Relaxed structures from a DFT study of N on O's site next to Na on Mg's site in MgO (Fm-3m)

They can include metastable forms, forms that only their symmetry keeps from distorting, and reference structures, such as a clean host or a free molecule. Many lattices were held, and may come from another functional. Learned potentials proposed many of the starting structures, and made any amorphous part.

A supercell with the defect (38 Mg, 1 N, 1 Na and 38 O atoms, charge +3, net moment 1 μB), relaxed in HSE06:
78
Lattice="-6.3057 4.2038 -6.3057 4.2038 6.3057 -6.3057 6.3057 -4.2038 -6.3057" pbc="T T T"
Na 4.15 6.307 -18.82
O 4.156 4.15 -14.696
Mg 6.271 4.195 -14.691
Mg 2.108 4.346 -14.719
O 2.098 6.326 -14.704
O 4.092 2.038 -12.626
Mg 6.297 2.092 -12.611
O 8.305 2.118 -12.625
O 0.001 2.25 -12.606
Mg 0 4.248 -12.6
Mg 4.197 4.219 -12.622
O 6.263 4.18 -12.631
O 2.122 4.26 -12.61
O 0.013 6.252 -12.588
Mg 2.107 6.315 -12.595
Mg -0.027 8.197 -12.603
Mg 2.057 2.324 -12.446
O 4.133 -0.011 -10.559
Mg 6.284 4.096 -10.621
Mg -2.003 4.208 -10.605
Mg 6.333 0.015 -10.533
O 8.418 -0.024 -10.481
O -2.127 2.119 -10.488
Mg -0.007 2.096 -10.494
O 2.095 2.069 -10.497
Mg 4.186 2.067 -10.507
O 6.276 2.077 -10.529
Mg 8.426 2.108 -10.53
O 0.038 4.22 -10.486
O 4.214 4.242 -10.47
Mg 2.123 4.271 -10.458
O -2.136 6.278 -10.474
Mg -0.01 6.297 -10.493
O 2.148 6.342 -10.451
Mg -2.11 8.41 -10.511
O -0.019 8.441 -10.548
O 0.03 0.002 -10.382
Mg 2.067 -0.012 -10.294
Mg -3.852 3.801 -8.811
O 4.173 -2.106 -8.413
Mg 6.125 -1.901 -8.437
Mg 0 0.001 -8.373
Mg 4.174 0.025 -8.389
O 6.319 0.037 -8.438
Mg -2.008 2.02 -8.394
O 0.024 2.118 -8.39
Mg 2.095 2.109 -8.38
O 4.194 2.06 -8.425
Mg 6.304 2.07 -8.436
Mg 4.217 4.061 -8.381
O 6.297 4.12 -8.384
O -2.051 4.184 -8.39
Mg 0.037 4.189 -8.416
O 2.167 4.266 -8.399
Mg -2.037 6.289 -8.405
O -0.036 6.305 -8.414
Mg 1.95 6.332 -8.366
O 2.102 -0.019 -8.348
O -4.341 6.154 -8.349
N -4.82 5.067 -7.676
Mg 4.203 -2.109 -6.295
O -0.017 0.023 -6.319
Mg 2.114 -0.016 -6.332
O 4.209 -0.001 -6.324
Mg 0.029 2.115 -6.318
O 2.104 2.111 -6.327
Mg 4.186 2.069 -6.306
O -2.17 2.151 -6.316
O 4.253 4.114 -6.326
Mg -1.934 4.194 -6.307
O 0.035 4.201 -6.312
Mg 2.139 4.237 -6.31
Mg 0.021 0.038 -4.314
O 2.115 -0.009 -4.307
Mg 2.098 2.107 -4.324
Mg -2.13 2.117 -4.222
O -0.001 2.12 -4.202
O 0.441 0.307 -2.036

A supercell with the defect (38 Mg, 1 N, 1 Na and 38 O atoms, charge +3, net moment 1 μB), relaxed in PBEsol:
78
Lattice="-6.3057 4.2038 -6.3057 4.2038 6.3057 -6.3057 6.3057 -4.2038 -6.3057" pbc="T T T"
Na 4.148 6.301 -18.818
O 4.158 4.15 -14.698
Mg 6.272 4.194 -14.694
Mg 2.107 4.334 -14.719
O 2.098 6.324 -14.704
Mg 4.203 6.305 -14.677
O 4.096 2.041 -12.626
Mg 6.294 2.092 -12.613
O 8.307 2.116 -12.625
O -0.003 2.245 -12.607
Mg 4.198 4.22 -12.62
O 6.265 4.182 -12.631
Mg 0.003 4.253 -12.603
O 2.12 4.257 -12.611
O 0.014 6.256 -12.59
Mg 2.108 6.316 -12.597
Mg -0.025 8.211 -12.604
Mg 2.066 2.313 -12.451
O 4.137 -0.009 -10.557
Mg 6.29 4.105 -10.612
Mg -2.008 4.204 -10.6
Mg 6.331 0.015 -10.535
O 8.417 -0.025 -10.481
O -2.121 2.115 -10.492
Mg -0.007 2.093 -10.487
O 2.096 2.07 -10.496
Mg 4.19 2.073 -10.503
O 6.279 2.079 -10.527
Mg 8.425 2.106 -10.528
O 0.039 4.214 -10.491
O 4.214 4.24 -10.471
Mg 2.122 4.265 -10.461
O -2.133 6.278 -10.477
Mg -0.008 6.298 -10.494
O 2.147 6.34 -10.454
Mg -2.11 8.41 -10.512
O -0.016 8.44 -10.547
O 0.03 0.002 -10.385
Mg 2.069 -0.011 -10.305
Mg -3.873 3.831 -8.788
O 4.173 -2.107 -8.414
Mg 6.129 -1.909 -8.445
Mg 4.175 0.023 -8.392
O 6.318 0.035 -8.436
Mg -2.015 2.026 -8.398
O 0.024 2.118 -8.39
Mg 2.098 2.109 -8.38
O 4.197 2.063 -8.422
Mg 6.306 2.073 -8.433
Mg 4.219 4.075 -8.38
O 6.302 4.126 -8.386
O -2.051 4.186 -8.391
Mg 0.039 4.191 -8.414
O 2.166 4.262 -8.4
O -4.33 6.164 -8.37
Mg -2.042 6.289 -8.407
O -0.033 6.304 -8.416
Mg 1.964 6.33 -8.367
O 2.103 -0.019 -8.35
N -4.853 5.084 -7.646
Mg 4.192 -2.114 -6.297
O -0.015 0.022 -6.318
Mg 2.113 -0.015 -6.333
O 4.215 -0.007 -6.324
O -2.167 2.15 -6.316
Mg 0.027 2.114 -6.318
O 2.106 2.109 -6.326
Mg 4.189 2.069 -6.306
O 4.253 4.117 -6.324
Mg -1.943 4.194 -6.308
O 0.035 4.201 -6.312
Mg 2.137 4.234 -6.308
Mg 0.022 0.035 -4.306
O 2.118 -0.011 -4.305
Mg 2.099 2.104 -4.317
Mg -2.129 2.115 -4.223
O -0.002 2.119 -4.203
O 0.414 0.286 -2.049

A supercell with the defect (38 Mg, 1 N, 1 Na and 38 O atoms, charge +3, net moment 1 μB), relaxed in RPBE:
78
Lattice="-6.3057 4.2038 -6.3057 4.2038 6.3057 -6.3057 6.3057 -4.2038 -6.3057" pbc="T T T"
Na 4.151 6.296 -18.811
O 4.157 4.148 -14.698
Mg 6.273 4.195 -14.697
Mg 2.106 4.331 -14.719
O 2.097 6.325 -14.704
Mg 4.203 6.305 -14.677
O 4.095 2.04 -12.626
Mg 6.293 2.092 -12.613
O 8.31 2.115 -12.623
O -0.005 2.241 -12.604
Mg 4.199 4.219 -12.619
O 6.265 4.182 -12.631
Mg 0.004 4.255 -12.605
O 2.119 4.255 -12.613
O 0.014 6.26 -12.59
Mg 2.108 6.319 -12.596
Mg -0.025 8.221 -12.605
Mg 2.068 2.31 -12.454
O 4.137 -0.008 -10.559
Mg 6.291 4.109 -10.609
Mg -2.008 4.204 -10.599
Mg 6.329 0.015 -10.534
O 8.417 -0.027 -10.48
O -2.12 2.116 -10.493
Mg -0.008 2.092 -10.484
O 2.096 2.068 -10.5
Mg 4.192 2.077 -10.503
O 6.279 2.081 -10.526
Mg 8.424 2.105 -10.527
O 0.04 4.213 -10.493
O 4.214 4.24 -10.472
Mg 2.122 4.263 -10.464
O -2.133 6.279 -10.476
Mg -0.006 6.3 -10.495
O 2.147 6.34 -10.455
Mg -2.11 8.409 -10.511
O -0.016 8.445 -10.55
O 0.03 0.002 -10.384
Mg 2.07 -0.009 -10.312
Mg -3.874 3.841 -8.788
O 4.174 -2.107 -8.415
Mg 6.133 -1.915 -8.445
O 2.104 -0.018 -8.352
Mg 4.178 0.022 -8.395
O 6.319 0.032 -8.434
Mg -2.017 2.03 -8.398
O 0.025 2.119 -8.39
Mg 2.101 2.111 -8.381
O 4.199 2.066 -8.423
Mg 6.305 2.076 -8.432
Mg 4.221 4.087 -8.379
O 6.304 4.133 -8.386
O -2.051 4.188 -8.389
Mg 0.042 4.193 -8.414
O 2.169 4.263 -8.401
O -4.329 6.151 -8.367
Mg -2.042 6.288 -8.407
O -0.03 6.305 -8.417
Mg 1.975 6.329 -8.367
N -4.869 5.063 -7.63
Mg 4.188 -2.116 -6.297
O -0.016 0.022 -6.318
Mg 2.113 -0.014 -6.334
O 4.217 -0.008 -6.325
Mg 0.026 2.115 -6.317
O 2.107 2.11 -6.327
Mg 4.191 2.072 -6.306
O -2.169 2.154 -6.316
O 4.253 4.121 -6.323
Mg -1.947 4.196 -6.308
O 0.035 4.201 -6.312
Mg 2.138 4.233 -6.307
Mg 0.021 0.033 -4.303
O 2.119 -0.011 -4.308
Mg 2.099 2.103 -4.316
Mg -2.128 2.116 -4.222
O -0.001 2.118 -4.201
O 0.386 0.258 -2.054

A supercell with the defect (38 Mg, 1 N, 1 Na and 38 O atoms, charge +3, net moment 1 μB), relaxed in r2SCAN:
78
Lattice="-6.3057 4.2038 -6.3057 4.2038 6.3057 -6.3057 6.3057 -4.2038 -6.3057" pbc="T T T"
Na 4.144 6.307 -18.822
O 4.158 4.151 -14.697
Mg 6.272 4.194 -14.692
Mg 2.108 4.34 -14.72
O 2.098 6.325 -14.705
O 4.097 2.04 -12.625
Mg 6.296 2.092 -12.611
O 8.306 2.116 -12.626
O 0 2.248 -12.606
Mg 4.198 4.22 -12.622
O 6.265 4.181 -12.63
Mg 0.002 4.252 -12.602
O 2.12 4.258 -12.61
O 0.014 6.255 -12.59
Mg 2.108 6.315 -12.597
Mg -0.026 8.203 -12.603
Mg 2.066 2.321 -12.449
O 4.136 -0.01 -10.557
Mg 6.289 4.103 -10.615
Mg -2.009 4.204 -10.601
Mg 6.333 0.015 -10.533
O 8.418 -0.024 -10.482
O -2.121 2.114 -10.494
Mg -0.006 2.094 -10.488
O 2.096 2.069 -10.498
Mg 4.189 2.07 -10.504
O 6.278 2.079 -10.527
Mg 8.426 2.107 -10.53
O 0.037 4.216 -10.489
O 4.214 4.24 -10.471
Mg 2.123 4.269 -10.458
O -2.134 6.278 -10.476
Mg -0.01 6.296 -10.493
O 2.146 6.34 -10.453
Mg -2.109 8.411 -10.512
O -0.017 8.439 -10.546
O 0.031 0.002 -10.385
Mg 2.069 -0.012 -10.298
Mg -3.876 3.828 -8.796
O 4.177 -2.107 -8.413
Mg 6.132 -1.909 -8.443
Mg -0.001 0.001 -8.373
Mg 4.177 0.023 -8.39
O 6.319 0.034 -8.436
Mg -2.017 2.026 -8.398
O 0.023 2.118 -8.39
Mg 2.097 2.109 -8.379
O 4.197 2.062 -8.423
Mg 6.305 2.072 -8.435
Mg 4.219 4.068 -8.38
O 6.301 4.128 -8.387
O -2.058 4.184 -8.391
Mg 0.036 4.189 -8.416
O 2.165 4.263 -8.4
O -4.331 6.165 -8.362
Mg -2.04 6.289 -8.406
O -0.034 6.304 -8.415
Mg 1.956 6.33 -8.367
O 2.103 -0.019 -8.349
N -4.846 5.078 -7.644
Mg 4.195 -2.113 -6.297
O -0.015 0.022 -6.318
Mg 2.114 -0.015 -6.333
O 4.213 -0.005 -6.323
O -2.167 2.149 -6.315
Mg 0.029 2.114 -6.319
O 2.106 2.109 -6.327
Mg 4.188 2.069 -6.306
O 4.254 4.117 -6.325
Mg -1.935 4.193 -6.307
O 0.034 4.2 -6.313
Mg 2.138 4.236 -6.31
Mg 0.021 0.036 -4.312
O 2.118 -0.011 -4.306
Mg 2.1 2.106 -4.321
Mg -2.129 2.116 -4.222
O 0 2.119 -4.203
O 0.417 0.287 -2.046
